Relaxed point defects in SnGeTe2 (Pm)

Each is one defect in a periodic cell, named by the atoms that it adds and removes. Nearby atoms may have rearranged, and its site needn't be the most stable one. Unless it was free, the lattice is the bulk crystal's, which may come from another functional.

One Te vacancy (Ge12Sn12Te23, charge +2), loosely relaxed in r2SCAN+rVV10:
47
Lattice="4.7611 -8.6404 -6.2148 4.7611 8.6404 -6.2148 3.9096 0 12.4682" pbc="T T T"
Te 7.083 -2.137 -6.425
Sn 9.248 -0.01 -6.271
Te 7.087 2.215 -6.319
Sn 4.797 -4.346 -6.211
Sn 4.757 -0.007 -6.184
Sn 4.779 4.293 -6.2
Te 9.264 0.021 -3.267
Te 4.781 -4.242 -3.179
Te 4.72 0.059 -3.173
Te 4.841 4.318 -3.178
Ge 6.671 -2.189 -2.956
Ge 6.649 2.065 -2.97
Ge 7.004 6.075 -3.048
Ge 7.008 -6.222 -2.948
Ge 2.312 -2.308 -2.935
Te 11.331 2.145 -0.291
Te 2.402 2.205 -0.3
Te 6.915 6.461 -0.273
Te 6.909 -6.41 -0.238
Te 6.828 -2.11 -0.183
Te 11.319 -2.099 -0.186
Te 6.82 2.183 -0.154
Te 2.382 -2.166 -0.149
Sn 0.088 -0.008 -0.071
Sn 4.527 -4.345 -0.002
Sn 9.017 -4.271 0.037
Sn 4.518 -0.021 0.01
Sn 4.506 4.338 0.003
Sn 8.993 4.263 0.047
Sn 8.95 0.037 0.085
Te 4.486 -4.265 3.043
Te 9.001 -4.173 3.051
Te 4.505 0.053 3.066
Te 8.866 0.112 3.082
Te 4.361 4.325 3.052
Te 9.048 4.302 3.098
Ge 6.503 -6.648 3.195
Ge 6.454 2.043 3.235
Ge 6.438 -2.207 3.314
Ge 10.86 -2.137 3.263
Ge 6.427 6.503 3.316
Ge 10.857 2.151 3.352
Te 6.555 2.184 6.02
Te 6.537 -2.154 6.116
Sn 4.232 -0.062 6.171
Te 4.186 0.017 9.388
Ge 6.195 2.114 9.439

One Te vacancy (Ge12Sn12Te23, charge -2), relaxed in r2SCAN+rVV10:
47
Lattice="4.7611 -8.6404 -6.2148 4.7611 8.6404 -6.2148 3.9096 0 12.4682" pbc="T T T"
Ge 7.185 1.84 -9.341
Ge 7.138 -2.061 -9.216
Sn 9.335 -0.014 -9.054
Te 7.136 2.17 -6.551
Te 7.133 -2.115 -6.418
Sn 4.827 -0.007 -6.272
Sn 4.85 4.363 -6.284
Sn 9.412 0.049 -6.118
Te 4.832 -4.278 -3.285
Te 4.767 0.08 -3.271
Te 4.73 4.395 -3.266
Te 9.249 0.127 -3.233
Ge 6.585 -6.682 -3.053
Ge 6.803 -2.323 -3.07
Ge 6.694 2.114 -3.083
Ge 6.523 6.556 -2.945
Te 6.833 -6.462 -0.289
Te 2.32 -2.067 -0.34
Te 6.865 -2.14 -0.261
Te 6.858 2.183 -0.318
Sn 4.47 -4.26 -0.155
Te 11.384 -2.058 -0.196
Te 2.309 2.091 -0.241
Te 11.346 2.154 -0.183
Te 6.826 6.52 -0.187
Sn 4.511 -0.019 -0.062
Sn 9.144 -4.2 -0.029
Sn 9.074 0.004 -0.039
Sn 4.448 4.229 -0.048
Sn 9.071 4.277 -0.04
Te 4.538 -4.299 2.936
Te 4.487 0.034 2.94
Te 8.908 -4.293 2.983
Te 8.969 0.032 2.963
Te 4.477 4.378 2.976
Te 8.889 4.439 2.962
Ge 6.514 -2.345 3.113
Ge 6.484 -6.381 3.227
Ge 6.397 2.046 3.168
Ge 6.542 6.342 3.222
Te 6.597 -2.149 5.924
Te 6.593 2.193 5.931
Sn 8.726 -4.347 6.129
Sn 4.242 -0.018 6.203
Te 4.246 0.029 9.214
Ge 6.084 -2.206 9.356
Ge 6.187 2.025 9.445

One Te vacancy (Ge12Sn12Te23, charge -3, atomic moments summing to 0.5 μB), relaxed in r2SCAN+rVV10:
47
Lattice="4.7611 -8.6404 -6.2148 4.7611 8.6404 -6.2148 3.9096 0 12.4682" pbc="T T T"
Sn 9.34 0.007 -9.366
Ge 7.183 1.842 -9.345
Ge 7.157 -2.06 -9.229
Te 7.108 2.194 -6.472
Te 7.131 -2.127 -6.407
Sn 9.362 0.042 -6.374
Sn 4.844 -0.011 -6.297
Sn 4.836 4.359 -6.267
Te 4.828 -4.284 -3.256
Te 4.792 0.051 -3.268
Te 9.222 0.144 -3.254
Te 4.729 4.405 -3.25
Ge 6.79 -2.313 -3.056
Ge 6.78 2.023 -3.102
Ge 6.58 -6.66 -3.04
Ge 6.508 6.567 -3.016
Te 2.338 -2.063 -0.299
Te 6.864 2.185 -0.288
Te 6.839 6.526 -0.254
Te 6.844 -6.448 -0.223
Te 6.853 -2.148 -0.227
Te 11.375 -2.053 -0.217
Te 2.333 2.112 -0.21
Sn 4.466 -4.274 -0.128
Sn 9.068 0.004 -0.129
Te 11.347 2.148 -0.119
Sn 4.481 4.252 -0.052
Sn 9.131 -4.214 -0.048
Sn 4.532 -0.011 -0.038
Sn 9.064 4.271 -0.012
Te 4.54 -4.295 2.966
Te 8.913 -4.299 3.006
Te 4.494 0.025 2.967
Te 8.986 0.041 2.958
Te 4.487 4.366 3
Te 8.883 4.465 2.994
Ge 6.524 -2.351 3.136
Ge 6.422 -6.42 3.243
Ge 6.412 2.026 3.177
Ge 6.521 6.355 3.221
Te 6.595 -2.148 5.951
Te 6.597 2.191 5.955
Sn 8.713 -4.354 6.125
Sn 4.222 -0.007 6.24
Te 4.247 0.032 9.264
Ge 6.08 -2.191 9.398
Ge 6.177 2.041 9.481

One Ge vacancy (Ge11Sn12Te24, charge -2), relaxed in r2SCAN+rVV10:
47
Lattice="4.7611 -8.6404 -6.2148 4.7611 8.6404 -6.2148 3.9096 0 12.4682" pbc="T T T"
Sn 9.526 0.007 -12.359
Te 9.38 -0.072 -9.369
Ge 7.252 -2.107 -9.261
Te 7.159 -2.151 -6.391
Te 7.147 2.175 -6.432
Sn 4.846 -0.029 -6.26
Sn 9.296 -0.003 -6.22
Sn 4.842 4.286 -6.204
Te 4.681 -4.134 -3.156
Te 4.865 0.064 -3.206
Te 9.271 0.066 -3.175
Te 4.809 4.341 -3.175
Ge 2.357 -2.335 -2.973
Ge 6.632 -2.178 -3.022
Ge 6.86 2.016 -2.976
Ge 6.682 6.376 -2.969
Te 2.376 -2.12 -0.173
Te 6.84 -2.13 -0.172
Te 6.885 2.165 -0.182
Te 6.859 6.515 -0.179
Te 11.322 -2.173 -0.114
Te 2.358 2.21 -0.127
Te 11.313 2.202 -0.109
Te 6.785 -6.454 0.009
Sn 4.552 -4.337 -0.028
Sn 4.504 0.004 -0.013
Sn 9.042 -0.017 -0.017
Sn 4.532 4.303 0.049
Sn 9.041 4.306 -0.006
Sn 8.913 -4.377 0.054
Ge 6.587 -6.499 3.01
Te 4.46 -4.202 3.026
Te 9.01 0.039 3.041
Te 4.536 0.063 3.013
Te 9.007 4.377 3.047
Te 8.933 -4.344 3.103
Te 4.543 4.311 3.074
Ge 6.362 -2.152 3.18
Ge 10.97 2.012 3.174
Ge 6.495 2.071 3.252
Ge 6.47 6.35 3.285
Te 6.542 -2.094 6.024
Te 6.589 2.165 6.05
Sn 8.656 -4.295 6.249
Sn 4.199 0.044 6.308
Te 4.152 0.101 9.287
Ge 6.05 2.161 9.542

One Sn vacancy (Ge12Sn11Te24, charge -2), relaxed in r2SCAN+rVV10:
47
Lattice="4.7611 -8.6404 -6.2148 4.7611 8.6404 -6.2148 3.9096 0 12.4682" pbc="T T T"
Te 9.489 0.084 -9.467
Ge 7.093 2 -9.227
Te 7.133 -2.144 -6.396
Sn 9.346 0.013 -6.384
Te 7.133 2.189 -6.425
Sn 4.842 -0.019 -6.228
Sn 4.822 4.363 -6.196
Te 4.779 -4.248 -3.194
Te 4.801 0.055 -3.194
Te 9.244 0.099 -3.18
Te 4.794 4.411 -3.171
Ge 6.732 -2.266 -2.988
Ge 6.777 2.03 -2.977
Ge 6.678 -6.6 -2.937
Ge 6.696 6.469 -2.919
Te 2.344 -2.075 -0.239
Te 6.856 -2.13 -0.191
Te 11.379 -2.063 -0.151
Te 2.328 2.125 -0.153
Te 6.874 2.179 -0.193
Te 6.88 6.507 -0.184
Te 6.84 -6.438 -0.135
Te 11.367 2.127 -0.124
Sn 4.468 -4.266 -0.03
Sn 9.125 -4.216 -0.029
Sn 4.506 -0.006 0.031
Sn 9.045 -0.016 -0.032
Sn 9.096 4.231 0.041
Sn 4.475 4.251 0.004
Te 8.97 -4.262 3.047
Te 4.491 -4.249 3.036
Te 4.499 0.056 3.047
Te 9.007 0.067 3.041
Te 4.49 4.37 3.051
Te 8.963 4.411 3.055
Ge 6.435 -2.265 3.237
Ge 6.403 -6.552 3.3
Ge 10.925 -2.265 3.273
Ge 6.449 2.058 3.262
Ge 6.468 6.386 3.309
Te 6.579 -2.13 6.022
Te 6.614 2.191 6.038
Sn 8.678 -4.367 6.213
Sn 4.216 0.013 6.364
Te 4.201 0.06 9.368
Ge 6.142 -2.226 9.479
Ge 6.144 2.045 9.539

One interstitial Te atom (Ge12Sn12Te25, charge -2), relaxed in r2SCAN+rVV10:
49
Lattice="4.7611 -8.6404 -6.2148 4.7611 8.6404 -6.2148 3.9096 0 12.4682" pbc="T T T"
Te 9.632 0.085 -9.455
Ge 7.399 2.25 -9.334
Te 7.174 2.176 -6.579
Te 7.102 -2.076 -6.442
Sn 9.309 -0.008 -6.355
Sn 4.817 -4.29 -6.198
Ge 6.553 2.272 -3.485
Te 9.404 0.172 -3.324
Te 4.546 0.37 -3.338
Te 4.735 4.456 -3.181
Ge 6.875 -6.677 -3.083
Te 4.893 -4.009 -3.126
Te 8.712 -3.745 -3.007
Ge 2.72 -2.214 -2.997
Ge 6.878 6.35 -3.016
Ge 6.721 -1.967 -2.727
Te 6.807 2.117 -0.852
Te 6.838 -6.388 -0.235
Te 11.307 -2.097 -0.224
Sn 9.007 0.03 -0.182
Te 11.352 2.204 -0.23
Te 2.314 2.267 -0.203
Te 2.394 -2.079 -0.138
Sn 0.084 -0.008 -0.064
Te 6.809 6.478 -0.147
Sn 4.52 -4.332 0.104
Sn 8.941 -4.238 0.05
Te 6.743 -2.007 0.111
Sn 4.485 0.087 0.072
Sn 8.845 4.146 0.24
Sn 4.563 4.2 0.174
Te 6.58 2.961 2.352
Te 9.425 0.251 2.784
Te 4.507 -4.211 3.124
Te 8.845 -4.027 3.129
Te 4.123 -0.052 3.062
Te 9.468 4.59 3.133
Ge 6.671 -6.602 3.188
Ge 10.933 -2.153 3.226
Ge 6.231 6.463 3.164
Ge 6.498 -2.338 3.29
Ge 6.732 0.792 3.773
Te 6.462 -2.174 6.182
Sn 8.614 -0.051 6.196
Sn 8.659 4.343 6.221
Sn 4.149 -0.048 6.297
Te 6.385 2.318 6.272
Te 4.17 0.172 9.278
Ge 6.185 2.116 9.257

One interstitial Te atom (Ge12Sn12Te25, charge -1, atomic moments summing to 0.6 μB), loosely relaxed in r2SCAN+rVV10:
49
Lattice="4.7611 -8.6404 -6.2148 4.7611 8.6404 -6.2148 3.9096 0 12.4682" pbc="T T T"
Te 9.618 0.063 -9.45
Ge 7.295 2.277 -9.331
Te 7.131 -2.092 -6.49
Te 7.151 2.198 -6.542
Sn 9.311 0 -6.343
Sn 4.841 -4.288 -6.194
Ge 6.633 2.211 -3.378
Te 9.364 0.182 -3.302
Te 4.62 0.282 -3.293
Te 4.737 4.389 -3.214
Ge 6.861 -6.678 -3.11
Te 4.868 -4.023 -3.141
Te 8.75 -3.727 -3.066
Ge 2.648 -2.233 -2.968
Ge 6.84 6.34 -3.022
Ge 6.671 -1.961 -2.78
Te 6.896 2.177 -0.711
Te 6.85 -6.406 -0.253
Te 11.302 -2.084 -0.222
Sn 9.029 0.053 -0.162
Te 11.365 2.203 -0.22
Te 2.33 2.253 -0.157
Te 2.412 -2.081 -0.129
Sn 0.088 -0.016 -0.054
Te 6.821 6.484 -0.133
Sn 8.956 -4.245 0.012
Te 6.763 -2.012 0.004
Sn 4.536 -4.331 0.057
Sn 4.504 0.105 0.076
Sn 4.577 4.232 0.114
Sn 9.013 4.279 0.068
Te 6.382 2.969 2.495
Te 9.333 0.25 2.813
Te 4.091 -0.118 3.048
Te 9.384 4.552 3.047
Te 4.52 -4.223 3.069
Te 8.873 -4.077 3.091
Ge 6.657 -6.583 3.194
Ge 10.937 -2.146 3.173
Ge 6.24 6.534 3.153
Ge 6.492 -2.334 3.276
Ge 6.619 0.772 3.893
Te 6.51 -2.167 6.116
Sn 8.701 -0.02 6.202
Sn 8.659 4.365 6.199
Sn 4.147 -0.036 6.307
Te 6.451 2.306 6.381
Te 4.17 0.16 9.281
Ge 6.174 2.124 9.345

One interstitial Ge atom (Ge13Sn12Te24, charge +4), loosely relaxed in r2SCAN+rVV10:
49
Lattice="4.7611 -8.6404 -6.2148 4.7611 8.6404 -6.2148 3.9096 0 12.4682" pbc="T T T"
Te 9.517 -0.045 -9.338
Ge 7.224 1.79 -9.197
Te 7.152 2.139 -6.429
Te 6.995 -2.115 -6.311
Sn 4.739 -4.367 -6.172
Sn 9.21 -0.076 -6.169
Sn 4.722 0.039 -6.127
Te 4.763 4.302 -3.22
Te 4.7 -4.266 -3.095
Te 8.95 -4.291 -3.117
Te 4.631 0.116 -3.088
Te 9.18 0.061 -3.057
Ge 6.903 6.125 -3.144
Ge 6.747 -6.742 -2.887
Ge 2.558 -2.376 -2.931
Ge 6.67 -2.315 -2.944
Ge 2.508 2.089 -2.93
Ge 6.596 2.134 -2.884
Ge 10.5 -2.204 -2.497
Te 6.929 6.477 -0.252
Te 6.759 -2.111 -0.159
Te 2.337 2.233 -0.18
Te 6.771 -6.509 -0.103
Te 2.357 -2.17 -0.091
Te 11.306 2.126 -0.095
Te 6.745 2.241 -0.096
Sn 9.058 4.196 -0.091
Sn 4.519 -4.419 0.036
Sn 0.073 -0.037 0.032
Sn 4.432 4.406 0.04
Te 11.212 -2.111 0.084
Sn 4.468 0.003 0.067
Sn 8.855 0.028 0.139
Sn 8.835 -4.349 0.165
Ge 7.768 6.468 2.379
Te 9.193 4.312 2.998
Te 4.453 -4.276 3.083
Te 8.803 -4.208 3.147
Te 4.4 0.113 3.094
Te 8.883 0.071 3.156
Ge 6.541 -6.673 3.33
Ge 6.506 -2.305 3.28
Ge 6.375 2.071 3.291
Ge 10.694 -2.175 3.363
Te 6.51 -2.134 6.069
Te 6.482 2.242 6.082
Sn 4.299 0.072 6.175
Sn 8.667 4.324 6.188
Te 4.212 0.15 9.282

One interstitial Ge atom (Ge13Sn12Te24, charge +2), loosely relaxed in r2SCAN+rVV10:
49
Lattice="4.7611 -8.6404 -6.2148 4.7611 8.6404 -6.2148 3.9096 0 12.4682" pbc="T T T"
Te 9.613 0.053 -9.407
Ge 7.058 2.099 -9.188
Te 7.109 -2.096 -6.384
Te 7.149 2.168 -6.363
Sn 9.307 -0.012 -6.252
Sn 4.853 4.385 -6.295
Sn 4.808 -4.341 -6.21
Sn 4.79 -0.004 -6.206
Te 4.778 -4.237 -3.167
Te 9.22 0.141 -3.176
Te 4.671 0.161 -3.201
Ge 6.654 2.157 -3.182
Te 4.766 4.464 -3.185
Te 8.917 -4.032 -2.994
Ge 2.423 -2.192 -3.031
Ge 6.753 6.477 -3.013
Ge 6.79 -6.568 -2.922
Ge 6.638 -2.186 -2.93
Te 6.879 2.142 -0.414
Te 2.446 -2.094 -0.251
Te 6.94 6.54 -0.26
Te 11.325 -2.105 -0.151
Te 2.39 2.203 -0.203
Te 6.864 -6.455 -0.13
Te 6.821 -2.109 -0.107
Te 11.351 2.166 -0.121
Sn 4.431 4.347 -0.107
Sn 9.121 4.322 -0.121
Sn 4.522 -4.344 -0.025
Sn 0.062 -0.029 -0.02
Sn 4.565 0.022 0.012
Sn 8.966 -0.004 -0.026
Sn 8.952 -4.309 0.059
Ge 6.574 3.869 1.956
Te 4.574 -4.287 3.016
Te 4.507 0.032 3.031
Te 8.945 -4.194 3.123
Te 8.946 0.153 3.053
Te 9.194 4.357 3.065
Ge 6.556 -2.348 3.194
Ge 6.476 -6.554 3.261
Ge 10.906 -2.261 3.299
Ge 6.227 6.575 3.32
Ge 6.595 1.675 3.381
Te 6.585 -2.121 6.031
Te 6.609 2.235 6.019
Sn 4.257 0 6.27
Te 4.237 0.018 9.278
Ge 6.177 1.998 9.491

One interstitial Ge atom (Ge13Sn12Te24, charge +3, atomic moments summing to 0.7 μB), loosely relaxed in r2SCAN+rVV10:
49
Lattice="4.7611 -8.6404 -6.2148 4.7611 8.6404 -6.2148 3.9096 0 12.4682" pbc="T T T"
Te 9.513 -0.016 -9.342
Ge 7.183 1.84 -9.141
Te 7.142 2.132 -6.363
Te 7.01 -2.111 -6.332
Sn 4.762 -4.371 -6.166
Sn 9.228 -0.094 -6.177
Sn 4.721 0.024 -6.126
Te 4.774 4.32 -3.209
Ge 6.853 6.189 -3.168
Te 4.72 -4.271 -3.117
Te 8.921 -4.297 -3.106
Te 4.657 0.13 -3.098
Te 9.188 0.061 -3.072
Ge 2.547 -2.408 -2.962
Ge 6.755 -6.713 -2.871
Ge 6.666 -2.3 -2.924
Ge 2.474 2.092 -2.945
Ge 6.611 2.136 -2.887
Ge 10.548 -2.22 -2.55
Te 6.868 6.436 -0.335
Te 2.343 2.215 -0.185
Te 6.771 -6.512 -0.096
Te 2.348 -2.175 -0.121
Te 6.761 -2.121 -0.136
Te 11.304 2.131 -0.082
Te 6.744 2.224 -0.085
Sn 9.036 4.19 -0.085
Sn 4.515 -4.399 0.032
Sn 0.052 -0.045 0.03
Te 11.211 -2.123 0.054
Sn 4.468 -0.015 0.082
Sn 8.872 0.023 0.13
Sn 4.413 4.38 0.053
Sn 8.849 -4.366 0.164
Ge 7.837 6.51 2.312
Te 9.211 4.277 2.998
Te 4.477 -4.264 3.053
Te 8.805 -4.196 3.146
Te 4.415 0.112 3.114
Te 8.895 0.083 3.149
Ge 6.515 -6.63 3.348
Ge 6.501 -2.311 3.302
Ge 10.709 -2.165 3.341
Ge 6.365 2.073 3.282
Te 6.516 -2.147 6.113
Te 6.468 2.213 6.075
Sn 4.262 0.019 6.225
Sn 8.673 4.281 6.211
Te 4.234 0.236 9.342

One interstitial Ge atom (Ge13Sn12Te24, charge +1, atomic moments summing to 0.6 μB), relaxed in r2SCAN+rVV10:
49
Lattice="4.7611 -8.6404 -6.2148 4.7611 8.6404 -6.2148 3.9096 0 12.4682" pbc="T T T"
Te 9.578 0.043 -9.429
Ge 7.09 -2.347 -9.173
Te 7.128 -2.128 -6.386
Te 7.15 2.182 -6.413
Sn 9.292 -0.006 -6.28
Sn 4.87 4.357 -6.255
Sn 4.822 -4.331 -6.207
Sn 4.828 -0.025 -6.242
Te 4.77 -4.23 -3.158
Te 4.704 0.139 -3.23
Te 9.14 0.149 -3.204
Ge 6.805 2.008 -3.2
Te 4.713 4.469 -3.173
Ge 2.466 -2.186 -3.023
Ge 6.673 6.492 -3.046
Ge 6.794 -6.554 -2.919
Te 8.785 -4.093 -2.936
Ge 6.629 -2.158 -2.933
Te 6.89 2.166 -0.462
Te 6.921 6.563 -0.293
Te 2.448 -2.083 -0.238
Te 11.333 -2.121 -0.161
Te 2.405 2.2 -0.209
Te 6.858 -6.461 -0.126
Te 6.824 -2.099 -0.104
Te 11.324 2.181 -0.146
Sn 4.56 4.283 -0.062
Sn 9.054 4.327 -0.07
Sn 4.533 -4.336 -0.012
Sn 0.068 -0.011 -0.049
Sn 4.58 0.041 0.007
Sn 8.983 0.003 -0.034
Sn 8.966 -4.312 0.071
Ge 6.464 4.044 2.15
Te 4.562 -4.272 3.029
Te 4.511 0.056 3.026
Te 8.906 0.196 3.032
Te 8.947 -4.236 3.141
Te 9.265 4.386 3.071
Ge 6.409 -6.523 3.246
Ge 6.571 -2.338 3.195
Ge 10.972 2.128 3.236
Ge 6.28 6.504 3.321
Ge 6.593 1.742 3.382
Te 6.589 -2.13 6.03
Te 6.597 2.236 6.061
Sn 4.273 0.002 6.255
Te 4.207 -0.023 9.262
Ge 6.168 1.982 9.479

One interstitial Sn atom (Ge12Sn13Te24, charge +4), relaxed in r2SCAN+rVV10:
49
Lattice="4.7611 -8.6404 -6.2148 4.7611 8.6404 -6.2148 3.9096 0 12.4682" pbc="T T T"
Te 9.528 0.149 -9.401
Ge 7.1 1.896 -9.148
Te 7.269 -2.088 -6.704
Te 7.13 2.149 -6.377
Sn 4.803 -4.2 -6.253
Sn 9.444 0.089 -6.338
Sn 4.884 4.238 -6.285
Sn 8.087 -2.133 -3.938
Te 4.819 4.384 -3.253
Te 4.495 -4.272 -3.181
Te 9.338 0.298 -3.175
Te 4.693 0.139 -3.122
Ge 6.757 -6.562 -3.008
Ge 6.872 6.358 -2.988
Ge 6.877 1.995 -2.937
Ge 5.927 -2.144 -2.506
Te 6.844 -6.362 -0.224
Te 2.351 -2.084 -0.205
Te 6.901 2.15 -0.152
Te 2.342 2.27 -0.169
Te 11.387 2.27 -0.195
Sn 4.66 4.205 -0.216
Te 6.869 6.524 -0.185
Sn 9.03 -4.316 -0.131
Te 11.385 -2.144 -0.143
Te 6.805 -2.078 0
Sn 0.076 0.013 0.004
Sn 9.096 -0.021 -0.003
Sn 9.017 4.293 -0.016
Sn 4.433 -4.342 0.084
Sn 4.448 0.064 0.068
Te 9.022 -4.305 2.915
Ge 11.202 -2.568 2.903
Te 4.877 4.256 2.893
Te 4.37 -4.177 3.076
Te 8.983 -0.013 3.091
Te 4.46 0.079 3.084
Te 8.977 4.382 3.072
Ge 6.736 1.767 3.222
Ge 6.861 6.219 3.205
Ge 6.837 -6.5 3.283
Ge 6.288 -2.162 3.292
Te 6.633 2.167 6.001
Te 6.49 -2.083 6.075
Sn 8.697 -0.046 6.217
Sn 4.229 0.06 6.277
Te 4.141 0.137 9.306
Ge 6.171 -2.288 9.479
Ge 6.096 2.139 9.502

One interstitial Sn atom (Ge12Sn13Te24, charge +2), loosely relaxed in r2SCAN+rVV10:
49
Lattice="4.7611 -8.6404 -6.2148 4.7611 8.6404 -6.2148 3.9096 0 12.4682" pbc="T T T"
Te 9.639 0.024 -9.4
Ge 7.115 2.041 -9.182
Te 7.092 -2.097 -6.354
Te 7.18 2.139 -6.362
Sn 4.862 4.366 -6.291
Sn 4.805 -4.34 -6.179
Sn 4.788 0.002 -6.169
Sn 9.325 -0.045 -6.246
Te 4.638 0.201 -3.177
Te 9.182 0.151 -3.156
Ge 6.634 2.164 -3.203
Te 4.758 4.464 -3.177
Te 4.778 -4.228 -3.132
Ge 2.5 -2.173 -2.996
Ge 6.769 6.46 -3.038
Ge 6.818 -6.605 -2.893
Te 8.778 -3.988 -2.921
Ge 6.618 -2.165 -2.856
Ge 10.873 -2.062 -2.83
Te 6.879 2.146 -0.468
Te 6.98 6.543 -0.288
Te 2.462 -2.09 -0.211
Te 2.365 2.201 -0.16
Te 6.854 -6.474 -0.095
Te 11.308 -2.124 -0.115
Te 11.36 2.15 -0.099
Sn 4.378 4.342 -0.148
Sn 9.174 4.306 -0.144
Sn 4.531 -4.361 -0.018
Te 6.804 -2.095 -0.025
Sn 0.071 -0.06 -0.029
Sn 8.948 0.005 0.002
Sn 8.932 -4.313 0.093
Sn 4.571 0.043 0.051
Sn 6.63 4.022 1.968
Te 4.594 -4.3 3.031
Te 4.5 0.028 3.075
Te 8.952 0.127 3.086
Te 9.348 4.344 3.12
Te 8.92 -4.196 3.16
Ge 6.574 -2.362 3.208
Ge 6.486 -6.575 3.28
Ge 10.863 -2.243 3.329
Ge 6.608 1.651 3.435
Te 6.585 -2.114 6.058
Te 6.606 2.231 6.068
Sn 4.269 -0.003 6.305
Te 4.222 -0.001 9.306
Ge 6.149 1.989 9.518

One interstitial Sn atom (Ge12Sn13Te24, charge +3, atomic moments summing to 0.6 μB), relaxed in r2SCAN+rVV10:
49
Lattice="4.7611 -8.6404 -6.2148 4.7611 8.6404 -6.2148 3.9096 0 12.4682" pbc="T T T"
Te 9.531 0.143 -9.386
Ge 7.115 1.917 -9.136
Te 7.219 -2.137 -6.772
Te 7.126 2.152 -6.362
Sn 4.808 -0.067 -6.258
Sn 9.403 0.05 -6.297
Sn 4.867 4.257 -6.286
Sn 4.782 -4.226 -6.23
Sn 8.136 -2.086 -3.978
Te 4.835 4.404 -3.27
Te 4.446 -4.311 -3.174
Te 4.728 0.128 -3.134
Te 9.369 0.38 -3.118
Ge 6.74 -6.559 -3.015
Ge 6.873 6.351 -2.976
Ge 6.87 2.028 -2.925
Ge 5.963 -2.188 -2.53
Te 6.83 -6.384 -0.229
Te 2.351 -2.094 -0.2
Te 11.372 -2.147 -0.199
Te 2.337 2.256 -0.158
Te 11.387 2.258 -0.211
Sn 4.633 4.205 -0.205
Te 6.877 6.515 -0.157
Sn 9.032 -4.34 -0.099
Te 6.897 2.157 -0.14
Te 6.805 -2.08 0.006
Sn 0.065 -0.003 0.005
Sn 9.078 -0.021 0.003
Sn 9.031 4.293 -0.009
Sn 4.442 -4.354 0.089
Sn 4.462 0.056 0.053
Te 9.053 -4.285 2.937
Ge 11.181 -2.492 2.89
Te 4.878 4.227 2.9
Te 4.38 -4.16 3.076
Te 8.983 0.002 3.079
Te 4.469 0.095 3.076
Te 8.987 4.364 3.051
Ge 6.855 6.19 3.17
Ge 6.816 -6.485 3.252
Ge 6.304 -2.146 3.272
Ge 6.71 1.804 3.26
Te 6.501 -2.082 6.068
Te 6.627 2.16 6.052
Sn 4.221 0.049 6.268
Te 4.162 0.157 9.299
Ge 6.168 -2.294 9.476
Ge 6.122 2.141 9.496

Te in place of one Ge atom (Ge11Sn12Te25, charge +1, atomic moments summing to 0.6 μB), relaxed in r2SCAN+rVV10:
48
Lattice="4.7611 -8.6404 -6.2148 4.7611 8.6404 -6.2148 3.9096 0 12.4682" pbc="T T T"
Te 9.465 -0.021 -9.472
Ge 7.077 -2.216 -9.106
Te 7.145 2.19 -6.424
Te 7.155 -2.134 -6.334
Sn 4.765 -4.326 -6.207
Sn 4.806 -0.012 -6.202
Sn 9.257 -0.021 -6.188
Sn 4.822 4.292 -6.212
Te 4.508 -3.973 -3.198
Te 9.248 0.05 -3.203
Te 4.802 0.099 -3.173
Te 4.821 4.376 -3.193
Ge 6.631 -2.165 -2.979
Ge 6.76 2.092 -3.001
Ge 6.782 6.321 -3.02
Te 6.686 -6.651 -2.829
Te 11.364 -2.132 -0.255
Te 2.366 -2.112 -0.209
Te 6.863 -2.142 -0.171
Te 2.382 2.183 -0.187
Te 6.871 2.181 -0.203
Te 11.318 2.193 -0.169
Te 6.86 6.515 -0.228
Te 6.897 -6.424 0.041
Sn 4.491 -4.315 0.003
Sn 9.076 -4.269 0.041
Sn 4.541 -0.026 0.013
Sn 8.985 -0.02 0.037
Sn 4.543 4.287 0.036
Sn 8.993 4.313 0.018
Te 4.48 -4.243 3.026
Te 4.691 -0.068 3.042
Te 4.515 4.303 3.041
Te 8.964 4.383 3.038
Te 9.088 -4.23 3.053
Te 9.019 0.058 3.059
Ge 6.397 -6.597 3.238
Ge 6.471 -2.266 3.207
Ge 6.546 2.024 3.245
Ge 10.929 2.095 3.241
Ge 6.455 6.313 3.2
Te 6.581 -2.132 6.029
Te 6.593 2.167 6.034
Sn 4.261 -0.056 6.237
Te 4.163 0.185 9.252
Ge 6.144 -2.241 9.465
Ge 6.147 2.121 9.477
Sn 3.972 -0.01 12.373

Te in place of one Sn atom (Ge12Sn11Te25, charge +2), relaxed in r2SCAN+rVV10:
48
Lattice="4.7611 -8.6404 -6.2148 4.7611 8.6404 -6.2148 3.9096 0 12.4682" pbc="T T T"
Te 9.494 -0.046 -12.388
Te 9.599 0.062 -9.381
Te 7.14 -2.133 -6.433
Te 7.162 2.179 -6.416
Sn 4.818 -4.321 -6.177
Sn 4.773 -0.015 -6.192
Sn 9.266 -0.013 -6.183
Sn 4.793 4.292 -6.197
Te 4.823 -4.231 -3.178
Te 4.81 0.086 -3.172
Te 9.288 0.07 -3.216
Te 4.794 4.388 -3.198
Ge 6.794 -6.532 -3.009
Ge 6.741 -2.214 -2.973
Ge 6.743 2.085 -3.004
Ge 6.746 6.338 -3.022
Te 11.299 -2.172 -0.258
Te 6.858 -6.456 -0.228
Te 2.377 -2.158 -0.209
Te 6.871 -2.139 -0.17
Te 2.344 2.155 -0.183
Te 6.836 2.188 -0.202
Te 11.272 2.214 -0.164
Te 6.845 6.484 -0.202
Sn 4.51 -4.322 0.031
Sn 4.51 -0.039 0.048
Sn 8.964 0.008 0.041
Sn 4.468 4.292 0.022
Sn 8.976 4.292 0.037
Sn 8.982 -4.332 0.086
Te 4.537 -4.244 3.042
Te 8.994 0.083 3.046
Te 4.525 4.387 3.004
Te 9.009 4.386 3.026
Te 8.987 -4.235 3.064
Te 4.528 0.096 3.077
Ge 6.464 6.36 3.138
Ge 6.466 -6.562 3.229
Ge 10.921 -2.23 3.249
Ge 6.472 2.087 3.233
Ge 6.479 -2.247 3.256
Ge 10.93 2.077 3.26
Te 6.547 2.189 6.028
Te 6.549 -2.144 6.064
Sn 4.213 -0.032 6.246
Te 4.225 0.073 9.304
Ge 6.182 -2.242 9.442
Ge 6.162 2.077 9.482
